Relaxed point defects in Ba3ZnO4 (Pnma)

Each is one defect in a periodic cell, named by the atoms that it adds and removes. Nearby atoms may have rearranged, and its site needn't be the most stable one. Unless it was free, the lattice is the bulk crystal's, which may come from another functional.

Zn in place of one O atom (Ba24O31Zn9, charge -5, atomic moments summing to 0.5 μB), relaxed in r2SCAN:
64
Lattice="-7.8034 0 -7.8733 -7.8034 0 7.8733 -7.8034 9.2724 0" pbc="T T T"
Ba -10.11 2.27 -7.17
Ba -15.388 8.885 -6.151
Ba -11.768 4.963 -5.982
O -13.233 7.081 -6.001
O -11.542 2.196 -4.555
O -9.134 0.478 -4.24
O -9.373 4.135 -4.245
Zn -13.435 7.052 -4.019
Zn -9.67 2.268 -3.877
O -13.978 5.078 -3.806
O -13.953 8.936 -3.818
Ba -9.331 6.653 -3.253
Ba -17.127 7.268 -3.206
O -11.784 6.871 -3.017
Ba -11.758 4.206 -2.539
Ba -11.794 0.468 -2.314
Ba -3.978 0.417 -2.199
O -9.9 2.298 -1.886
O -6.077 2.342 -1.908
O -13.8 2.388 -1.95
Ba -15.816 4.205 -1.881
Ba -7.787 0.392 -1.477
Ba -7.809 4.269 -1.51
O -15.67 6.681 -0.837
O -7.894 7.17 -0.816
Ba -13.144 6.605 -0.661
O -18.246 8.288 -0.705
O -10.449 5.385 -0.541
O -13.438 8.973 -0.16
O -10.145 9.032 -0.16
O -17.9 4.759 -0.115
O -5.642 4.869 -0.146
Zn -13.867 2.324 0.007
Zn -17.473 6.675 -0.034
Zn -9.7 7.111 -0.015
Zn -5.719 2.411 0.193
O -12.97 0.615 0.297
Ba -10.921 2.678 0.361
O -13.198 4.093 0.547
O -15.477 2.231 1.069
Zn -8.224 2.271 1.258
Ba -15.455 4.953 1.783
O -13.393 6.889 1.942
Ba -15.512 8.527 1.934
Ba -11.783 8.931 1.914
Ba -7.695 5.341 1.975
O -17.463 6.793 1.955
O -9.656 7.104 1.978
Ba -19.097 8.897 2.116
Ba -11.453 5.207 2.392
O -11.575 2.449 3.236
Ba -14.04 2.292 3.44
Ba -6.181 2.255 3.407
Zn -9.586 2.503 3.496
Zn -13.581 6.936 3.923
O -9.523 4.831 4.095
O -17.355 9.028 4.085
O -14.179 5.094 4.189
O -14.039 8.856 4.152
O -11.789 6.973 4.675
Ba -11.766 4.162 5.728
O -9.843 2.321 5.914
Ba -8.074 0.433 5.971
Ba -13.153 7.213 7.144
